Relaxed structures from a DFT study of the aqueous equilibrium [Al(C6H5O7)(H2O)3] ⇌ [Al(C6H5O7)(OH)(H2O)2]⁻ + H⁺; ligand, in any protonation state: citrate

They can include metastable forms and fragments. Learned potentials proposed many of the starting structures.

A dissolved species (1 Al, 6 C, 11 H and 10 O atoms, singlet), relaxed in B3LYP-D4 in a continuum of water:
28
pbc="F F F"
Al 1.353 -0.145 0.571
O 0.011 0.608 -0.398
C -1.219 0.096 0.092
C -1.455 -1.318 -0.485
C -0.3 -2.308 -0.335
O 0.847 -1.884 0.093
O -0.487 -3.492 -0.644
C -2.366 1.05 -0.282
C -2.379 1.484 -1.738
O -3.411 1.747 -2.339
O -1.199 1.623 -2.323
C -1.082 -0.015 1.634
O 0.15 -0.085 2.027
O -2.06 -0.063 2.381
H -2.355 -1.774 -0.046
H -1.643 -1.23 -1.568
H -2.263 1.978 0.305
H -3.341 0.611 -0.039
O 2.135 1.541 1.202
O 2.733 -0.986 1.63
O 2.591 0.016 -0.922
H 2.955 -1.917 1.465
H 1.565 2.114 1.742
H 3.365 -0.572 -0.966
H 2.202 0.037 -1.813
H 3.554 -0.521 1.861
H 2.585 2.116 0.56
H -0.487 1.291 -1.664

A dissolved species (1 Al, 6 C, 11 H and 10 O atoms, singlet), relaxed in B3LYP-D4 in a continuum of water:
28
pbc="F F F"
Al -0.607 -0.541 -1.01
O 0.497 0.758 -0.422
C 0.776 0.787 0.952
C 1.541 -0.481 1.403
C 0.969 -1.835 0.997
O 0.225 -1.91 -0.058
O 1.286 -2.838 1.649
C -0.498 1.077 1.784
C -1.739 0.239 1.496
O -1.886 -0.281 0.32
O -2.605 0.132 2.373
C 1.731 1.981 1.176
O 2.184 2.313 2.257
O 2.017 2.622 0.056
H 1.69 -0.474 2.491
H 2.544 -0.457 0.942
H -0.277 1.021 2.857
H -0.814 2.114 1.575
O -1.696 -1.961 -1.811
O 0.547 -0.776 -2.581
O -1.653 0.655 -2.169
H 1.502 2.119 -0.64
H -1.787 -2.783 -1.301
H -2.578 -1.736 -2.152
H 0.514 -1.612 -3.075
H 1.485 -0.555 -2.457
H -1.209 1.068 -2.928
H -2.161 1.354 -1.724

A dissolved species (1 Al, 6 C, 11 H and 10 O atoms, singlet), relaxed in B3LYP-D4 in a continuum of water:
28
pbc="F F F"
Al 0.686 -1.007 -0.677
O 0.489 0.657 0.058
C -0.698 0.635 0.84
C -0.411 -0.043 2.194
C 0.287 -1.401 2.135
O 0.748 -1.828 1.003
O 0.412 -2.051 3.18
C -1.205 2.069 1.064
C -1.322 2.9 -0.2
O -0.41 2.668 -1.132
O -2.171 3.767 -0.353
C -1.744 -0.222 0.064
O -1.197 -1.057 -0.762
O -2.955 -0.118 0.254
H -1.334 -0.155 2.781
H 0.255 0.62 2.771
H -2.17 2.07 1.585
H -0.477 2.59 1.708
O 2.626 -1.038 -0.696
O 0.862 -0.226 -2.474
O 0.728 -2.761 -1.509
H 3.083 -1.127 0.158
H -0.045 -3.059 -2.018
H 0.925 -0.807 -3.25
H 0.257 0.497 -2.713
H 0.151 1.868 -0.814
H 1.52 -3.063 -1.984
H 3.11 -0.376 -1.216

A dissolved species (1 Al, 6 C, 13 H and 11 O atoms, singlet), relaxed in B3LYP-D4 in a continuum of water:
31
pbc="F F F"
Al -0.186 -1.23 0.957
O 0.636 0.236 0.377
C 0.057 1.326 -0.263
C -1.245 0.969 -1.045
C -2.305 0.238 -0.245
O -1.916 -0.789 0.446
O -3.493 0.582 -0.292
C 1.084 1.907 -1.249
C 1.607 0.942 -2.287
O 2.43 1.55 -3.143
O 1.36 -0.251 -2.393
C -0.34 2.423 0.784
O -0.487 3.602 0.392
O -0.532 2.041 1.984
H -1.68 1.88 -1.474
H -0.978 0.299 -1.876
H 0.688 2.781 -1.786
H 1.965 2.263 -0.691
O 0.264 -2.12 -0.726
O -0.412 -0.405 2.689
O 1.493 -1.993 1.649
O -0.972 -2.906 1.564
H 2.765 0.903 -3.794
H -0.392 -2.674 -1.178
H 0.602 -1.448 -1.375
H -1.192 -0.637 3.216
H -0.466 0.604 2.458
H 2.154 -2.277 0.996
H 1.968 -1.467 2.315
H -1.931 -2.93 1.718
H -0.548 -3.419 2.272

A dissolved species with 12 outer waters (1 Al, 6 C, 35 H and 22 O atoms, singlet), relaxed in B3LYP-D4 in a continuum of water:
64
pbc="F F F"
Al 0.532 -0.494 0.317
O -0.952 0.286 -0.494
C -2.117 -0.056 0.222
C -2.551 -1.495 -0.139
C -1.47 -2.562 -0.032
O -0.242 -2.217 0.1
O -1.814 -3.76 -0.102
C -3.266 0.95 -0.027
C -3.645 1.1 -1.489
O -4.494 0.399 -2.025
O -3.037 2.046 -2.192
C -1.739 -0.016 1.729
O -0.48 -0.222 1.933
O -2.567 0.185 2.622
H -3.412 -1.81 0.467
H -2.883 -1.507 -1.189
H -2.976 1.926 0.384
H -4.158 0.601 0.507
O 1.449 1.156 0.674
O 1.961 -1.359 1.191
O 1.441 -0.666 -1.389
H 2.103 -2.342 1.139
H 0.945 1.929 1.081
H 2.009 -1.489 -1.513
H 0.796 -0.635 -2.157
H 2.439 -0.976 1.983
H 2.02 1.52 -0.041
H -2.277 2.495 -1.688
O -0.896 1.933 -4.416
H -0.235 2.477 -3.929
H -1.737 2.104 -3.958
O 2.394 -3.956 0.77
H 1.599 -4.554 0.688
H 3.062 -4.45 1.268
O 2.865 -2.853 -1.698
H 3.811 -2.685 -1.83
H 2.799 -3.32 -0.829
O -0.599 -0.475 -3.05
H -0.638 0.327 -3.62
H -0.965 -0.172 -2.181
O 2.792 1.744 -1.635
H 3.754 1.772 -1.746
H 2.521 0.813 -1.789
O 0.683 0.467 4.292
H 0.395 -0.109 5.017
H 0.217 0.127 3.487
O 0.201 -5.484 0.483
H -0.535 -4.865 0.229
H 0.288 -6.096 -0.264
O -0.945 2.905 -0.933
H -0.777 1.939 -0.738
H -0.268 3.158 -1.603
O 3.116 -0.345 3.334
H 3.666 0.426 3.129
H 2.309 0.02 3.776
O -1.29 2.487 3.866
H -0.552 1.94 4.208
H -1.918 1.811 3.543
O 0.151 3.235 1.604
H -0.446 3.007 2.357
H -0.412 3.317 0.804
O 0.955 3.337 -2.882
H 1.712 2.821 -2.51
H 1.309 4.209 -3.116

A dissolved species (1 Al, 6 C, 10 H and 10 O atoms, charge -1, singlet), relaxed in B3LYP-D4 in a continuum of water:
27
pbc="F F F"
Al -1.392 -0.168 -0.78
O -0.034 -0.812 0.453
C 1.112 0.065 0.369
C 1.927 -0.339 -0.863
C 1.16 -0.439 -2.182
O -0.13 -0.383 -2.165
O 1.803 -0.599 -3.228
C 1.93 -0.057 1.659
C 1.092 0.047 2.94
O -0.105 -0.411 2.873
O 1.607 0.52 3.971
C 0.551 1.5 0.169
O -0.645 1.524 -0.31
O 1.23 2.496 0.423
H 2.364 -1.334 -0.678
H 2.767 0.356 -1.002
H 2.728 0.694 1.668
H 2.409 -1.05 1.672
O -2.655 0.16 0.723
O -2.574 0.877 -1.955
O -2.285 -1.686 -1.053
H -0.274 -0.776 1.478
H -3.116 -0.628 1.055
H -2.309 0.627 1.503
H -2.23 1.695 -2.351
H -3.025 0.387 -2.663
H -1.906 -2.265 -1.726

A dissolved species (1 Al, 6 C, 8 H and 9 O atoms, charge -1, singlet), relaxed in B3LYP-D4 in a continuum of water:
24
pbc="F F F"
Al 0.861 -1.142 -1.027
O 0.187 -0.73 0.64
C -0.392 0.559 0.529
C 0.72 1.628 0.552
C 1.943 1.376 -0.332
O 2.051 0.253 -0.98
O 2.816 2.246 -0.394
C -1.381 0.797 1.681
C -2.394 -0.316 1.879
O -1.977 -1.539 1.594
O -3.521 -0.121 2.316
C -1.12 0.6 -0.849
O -0.662 -0.283 -1.685
O -2.012 1.404 -1.106
H 1.105 1.695 1.583
H 0.318 2.62 0.301
H -1.913 1.748 1.56
H -0.803 0.856 2.619
O 1.271 -1.5 -2.914
O 1.344 -2.796 -0.713
H -1.028 -1.459 1.2
H 2.042 -2.056 -3.117
H 1.283 -0.76 -3.544
H 1.261 -3.08 0.207

A dissolved species (1 Al, 6 C, 12 H and 11 O atoms, charge -1, singlet), relaxed in B3LYP-D4 in a continuum of water:
30
pbc="F F F"
Al -0.962 0.165 -1.25
O -0.224 -0.577 0.243
C 1.032 -0.3 0.788
C 1.017 0.982 1.662
C -0.144 0.973 2.657
O 0.029 0.437 3.777
O -1.248 1.495 2.284
C 2.121 -0.198 -0.303
C 1.85 0.877 -1.346
O 0.635 1.024 -1.757
O 2.787 1.555 -1.793
C 1.388 -1.517 1.679
O 2.421 -1.639 2.314
O 0.443 -2.441 1.665
H 1.97 1.056 2.203
H 0.927 1.85 0.995
H 2.166 -1.16 -0.842
H 3.105 -0.021 0.149
O -2.613 -0.835 -0.68
O -1.893 0.647 -2.711
O -1.537 1.735 -0.235
O -0.383 -1.532 -2.226
H -3.453 -0.504 -1.038
H -1.427 1.25 -3.303
H -0.206 -2.304 -1.665
H -1.443 1.683 0.789
H -0.963 -1.835 -2.943
H -2.41 2.099 -0.443
H -2.739 -0.924 0.28
H -0.245 -2.04 1.051

A dissolved species (1 Al, 6 C, 12 H and 11 O atoms, charge -1, singlet), relaxed in B3LYP-D4 in a continuum of water:
30
pbc="F F F"
Al -0.027 0.224 -1.417
O -0.125 0.872 0.257
C 0.044 -0.069 1.286
C -1.231 -0.193 2.177
C -2.385 -1.096 1.736
O -2.8 -1.063 0.528
O -2.917 -1.822 2.609
C 1.18 0.367 2.238
C 2.537 0.688 1.614
O 2.925 -0.002 0.61
O 3.231 1.581 2.153
C 0.348 -1.449 0.646
O 0.297 -1.462 -0.649
O 0.574 -2.45 1.334
H -0.942 -0.519 3.183
H -1.634 0.829 2.272
H 0.837 1.247 2.801
H 1.359 -0.43 2.978
O -0.296 1.927 -2.33
O 0.122 -0.619 -3.198
O 1.86 0.608 -1.615
O -1.925 0.011 -1.533
H 0.4 2.6 -2.252
H -1.149 2.377 -2.212
H -0.021 -1.579 -3.25
H -0.353 -0.224 -3.949
H 2.354 0.36 -0.756
H 2.323 0.185 -2.355
H -2.296 -0.504 -2.265
H -2.292 -0.398 -0.64

A dissolved species with 12 outer waters (1 Al, 6 C, 34 H and 22 O atoms, charge -1, singlet), relaxed in B3LYP-D4 in a continuum of water:
63
pbc="F F F"
Al -0.834 -0.816 -0.147
O 0.695 -1.413 0.995
C 1.788 -0.476 0.856
C 2.546 -0.816 -0.43
C 1.697 -0.816 -1.692
O 0.425 -0.858 -1.587
O 2.267 -0.788 -2.805
C 2.711 -0.561 2.077
C 1.976 -0.435 3.408
O 0.825 -0.977 3.483
O 2.527 0.162 4.364
C 1.142 0.926 0.708
O -0.103 0.89 0.395
O 1.809 1.957 0.836
H 2.975 -1.827 -0.326
H 3.385 -0.121 -0.565
H 3.494 0.201 1.998
H 3.203 -1.548 2.069
O -1.99 -0.749 1.365
O -2.03 0.209 -1.24
O -1.458 -2.462 -0.533
H 0.509 -1.424 1.995
H -2.98 -0.841 1.246
H -1.813 -0.155 2.146
H -1.604 0.973 -1.72
H -2.602 -0.246 -1.918
H -0.98 -2.899 -1.25
O 1.038 0.304 6.674
H 1.553 0.23 5.833
H 0.307 -0.322 6.561
O -1.769 3.068 0.811
H -1.241 2.245 0.7
H -2.581 2.905 0.31
O -1.484 -1.433 -4.868
H -1.702 -1.445 -5.812
H -0.791 -0.727 -4.768
O -4.586 -1.095 0.969
H -4.503 -1.684 0.168
H -5.004 -0.282 0.645
O -3.504 -0.891 -3.181
H -2.809 -1.09 -3.868
H -4.106 -0.249 -3.587
O -4.036 -2.717 -1.113
H -4.065 -2.159 -1.917
H -3.062 -2.685 -0.875
O -1.339 0.678 3.518
H -1.926 0.526 4.274
H -0.545 0.118 3.69
O 0.423 0.473 -4.498
H 0.03 1.106 -3.856
H 1.102 -0.009 -3.974
O 4.99 1.349 4.137
H 4.104 0.918 4.212
H 5.221 1.593 5.046
O 5.013 -0.762 -2.988
H 4.028 -0.772 -2.925
H 5.2 -0.885 -3.93
O 0.425 3.824 -0.825
H -0.395 3.846 -0.287
H 1.015 3.258 -0.279
O -0.825 2.166 -2.624
H -1.453 2.75 -3.077
H -0.305 2.76 -2.022
